Relaxed surfaces of SrNi4Sn2 (I4/mcm)

Miller indices refer to the conventional cell with roughly a = 7.8 Å, c = 7.7 Å. A slab's termination, or an adsorbate's site, needn't be the most stable one. Unless it was free, the lattice is the bulk crystal's, which may come from another functional.

A (100) slab with O added as an adsorbate (16 Ni, 1 O, 8 Sn and 4 Sr atoms), relaxed in RPBE with the first 15 atoms held:
29
Lattice="7.8788 0 0 0 7.998 0 0 0 23.398" pbc="T T F"
Sr 5.909 0 6.6
Sn 3.913 2.814 7.646
Sn 0.027 5.184 7.646
Ni 1.28 2.903 7.774
Ni 6.541 2.881 7.755
Ni 2.66 5.095 7.774
Ni 5.277 5.117 7.755
Sn 0.007 1.204 9.233
Sn 3.932 6.794 9.233
Ni 2.655 1.131 9.284
Ni 5.222 1.141 9.291
Ni 1.284 6.867 9.284
Ni 6.596 6.857 9.291
Sr 1.97 3.999 10.433
Sr 5.909 3.999 10.465
Ni 6.567 1.128 11.625
Ni 1.258 1.165 11.559
Sn 7.86 6.818 11.639
Ni 2.632 6.913 11.608
Ni 5.215 6.905 11.577
Sn 3.91 1.228 11.698
Ni 5.146 2.974 13.103
Ni 1.303 5.105 13.063
Ni 6.569 5.153 13.117
Sn 7.761 2.849 13.208
Sn 3.927 5.241 13.191
Ni 2.643 2.845 13.393
Sr 1.673 7.901 14.457
O 1.339 2.164 14.617

A (100) slab with O added as an adsorbate (16 Ni, 1 O, 8 Sn and 4 Sr atoms), relaxed in RPBE with the first 15 atoms held:
29
Lattice="7.8788 0 0 0 7.998 0 0 0 23.398" pbc="T T F"
Sr 5.909 0 6.6
Sn 3.913 2.814 7.646
Sn 0.027 5.184 7.646
Ni 1.28 2.903 7.774
Ni 6.541 2.881 7.755
Ni 2.66 5.095 7.774
Ni 5.277 5.117 7.755
Sn 0.007 1.204 9.233
Sn 3.932 6.794 9.233
Ni 2.655 1.131 9.284
Ni 5.222 1.141 9.291
Ni 1.284 6.867 9.284
Ni 6.596 6.857 9.291
Sr 1.97 3.999 10.433
Sr 5.909 3.999 10.465
Ni 1.281 1.088 11.606
Ni 6.584 1.099 11.584
Ni 2.642 6.844 11.635
Ni 5.221 6.844 11.614
Sn 7.86 6.778 11.632
Sn 3.942 1.164 11.688
Ni 2.589 2.877 13.082
Ni 5.241 2.93 13.076
Sn 7.83 2.75 13.224
Sn 3.96 5.158 13.223
Ni 1.34 5.018 13.391
Ni 6.617 5.143 13.429
O 0.115 6.245 14.166
Sr 1.663 7.934 14.434

A (100) slab with OH added as an adsorbate (1 H, 16 Ni, 1 O, 8 Sn and 4 Sr atoms), relaxed in RPBE with the first 15 atoms held:
30
Lattice="7.8788 0 0 0 7.998 0 0 0 23.398" pbc="T T F"
Sr 5.909 0 6.6
Sn 3.913 2.814 7.646
Sn 0.027 5.184 7.646
Ni 1.28 2.903 7.774
Ni 6.541 2.881 7.755
Ni 2.66 5.095 7.774
Ni 5.277 5.117 7.755
Sn 0.007 1.204 9.233
Sn 3.932 6.794 9.233
Ni 2.655 1.131 9.284
Ni 5.222 1.141 9.291
Ni 1.284 6.867 9.284
Ni 6.596 6.857 9.291
Sr 1.97 3.999 10.433
Sr 5.909 3.999 10.465
Ni 1.289 1.141 11.632
Ni 6.59 1.127 11.608
Ni 2.649 6.863 11.62
Ni 5.238 6.864 11.609
Sn 3.946 1.179 11.676
Sn 7.875 6.799 11.673
Ni 2.629 2.927 13.037
Ni 5.22 2.933 13.066
Ni 1.33 5.096 13.136
Ni 6.611 5.075 13.136
Sn 3.967 5.213 13.237
Sn 7.855 2.77 13.307
Sr 1.82 0.043 14.459
O 0.202 1.554 15.258
H 7.224 1.58 15.711

A (100) slab with OH added as an adsorbate (1 H, 16 Ni, 1 O, 8 Sn and 4 Sr atoms), relaxed in RPBE with the first 15 atoms held:
30
Lattice="7.8788 0 0 0 7.998 0 0 0 23.398" pbc="T T F"
Sr 5.909 0 6.6
Sn 3.913 2.814 7.646
Sn 0.027 5.184 7.646
Ni 1.28 2.903 7.774
Ni 6.541 2.881 7.755
Ni 2.66 5.095 7.774
Ni 5.277 5.117 7.755
Sn 0.007 1.204 9.233
Sn 3.932 6.794 9.233
Ni 2.655 1.131 9.284
Ni 5.222 1.141 9.291
Ni 1.284 6.867 9.284
Ni 6.596 6.857 9.291
Sr 1.97 3.999 10.433
Sr 5.909 3.999 10.465
Ni 1.288 1.101 11.62
Ni 6.602 1.097 11.589
Sn 3.948 1.208 11.642
Ni 2.688 6.863 11.605
Ni 5.258 6.873 11.621
Sn 0.049 6.763 11.694
Ni 2.598 2.938 13.065
Ni 5.221 2.887 13.115
Ni 6.578 5.058 13.081
Sn 7.868 2.796 13.202
Sn 3.957 5.168 13.185
Ni 1.289 5.17 13.504
Sr 2.207 0.08 14.474
O 0.983 6.274 15.197
H 0.126 6.003 15.554

A (100) slab (16 Ni, 8 Sn and 4 Sr atoms), relaxed in RPBE with the first 15 atoms held:
28
Lattice="7.8788 0 0 0 7.998 0 0 0 23.398" pbc="T T F"
Sr 5.909 0 6.6
Sn 3.913 2.814 7.646
Sn 0.027 5.184 7.646
Ni 1.28 2.903 7.774
Ni 6.541 2.881 7.755
Ni 2.66 5.095 7.774
Ni 5.277 5.117 7.755
Sn 0.007 1.204 9.233
Sn 3.932 6.794 9.233
Ni 2.655 1.131 9.284
Ni 5.222 1.141 9.291
Ni 1.284 6.867 9.284
Ni 6.596 6.857 9.291
Sr 1.97 3.999 10.433
Sr 5.909 3.999 10.465
Ni 1.283 1.141 11.607
Ni 6.591 1.13 11.612
Ni 2.654 6.861 11.608
Ni 5.225 6.871 11.611
Sn 3.945 1.203 11.666
Sn 7.871 6.797 11.662
Ni 2.6 2.883 13.141
Ni 5.216 2.907 13.12
Ni 1.339 5.119 13.14
Ni 6.6 5.097 13.119
Sn 7.849 2.82 13.243
Sn 3.967 5.185 13.243
Sr 1.962 0.003 14.295
